Cu4PdO8 (F-43m)

This crystal was modelled from Ni5O8 (F-43m; itself a constructed crystal) by replacing Ni by Cu, then replacing 20% of the Cu by Pd in an ordered pattern.

The geometry is from PBEsol (our DFT code, 420 eV cutoff) under symmetry constraints. Values from the hybrid HSE06 (our DFT code) follow a separate relaxation.

Computing times, on virtual CPUs of a shared AMD EPYC server
Method | k-points | One run
PBEsol (our DFT code) | 6×6×6 | 50 s on 1 CPU
r2SCAN (our DFT code) | 6×6×6 | 59 s on 1 CPU
HSE06 (our DFT code) | 6×6×6 | 76 s on 12 CPUs
PBEsol+DMFT (w2dynamics) | 8×8×8 | not given
One run is the wall time to compute the 13-atom cell from scratch, at fixed geometry with those k-points, plus any analysis of its bands, orbitals and charges, which differs between methods. DMFT's k-points and times are for primitive cells, which can have fewer atoms, and one run covers its bands and all the iterations of its loop.

HSE06 tends to make a metal's bands too wide and its moments too large, so a GGA is often nearer to measurement. Bulk Cu4PdO8 was computed with parallel spins. At its relaxed geometry under PBEsol, one antiparallel start ends within 15 meV per magnetic atom, so the true order is left open.

data_Cu4PdO8
_symmetry_space_group_name_H-M 'F-43m'
_symmetry_Int_Tables_number 216
_cell_length_a 8.291
_cell_length_b 8.291
_cell_length_c 8.291
_cell_angle_alpha 90
_cell_angle_beta 90
_cell_angle_gamma 90
loop_
_atom_site_label
_atom_site_fract_x
_atom_site_fract_y
_atom_site_fract_z
O1 0.1392 0.1392 0.1392
O2 0.1098 0.1098 0.6098
Pd1 0 0 0
Cu1 0.1228 0.1228 0.3772

At 0 K, PBEsol finds almost no stiffness against one strain, though r2SCAN in our DFT code finds no imaginary vibration at the zone centre. Its PBEsol energy of mixing from Cu5O8 and Pd5O8 in the F-43m structure is +93 meV/atom.

Property | Method and value
Formation energy (eV/atom) | PBEsol gives −0.228
Spin moment per atom (μB) | PBEsol gives 0.28, HSE06 gives 0.46
Volume per atom (Å³) | PBEsol gives 10.96

It has no band gap in PBEsol, and the states at the Fermi level are mainly O p and Cu d. It has none in HSE06 either. Local-orbital LDA in the program SIESTA disagrees on the spin moment per atom, giving 0.00 μB. WC in the program Quantum ESPRESSO disagrees on the spin moment per atom, giving 0.00 μB. The hybrid HSE06 in the program VASP has no result, as it failed a test of convergence. Dynamical mean-field theory (PBEsol+DMFT in w2dynamics; U = 9.4 eV and J = 0.98 eV on Cu d; U = 5.2 eV and J = 0.7 eV on Pd d; a static U of 8 eV on O p) describes the paramagnet at 600 K. Such results depend on U and J, and some true Mott insulators stay metals. The paramagnet is a Fermi liquid. It has a mass enhancement of 1.5 and unscreened d moments of up to 0.8 μB.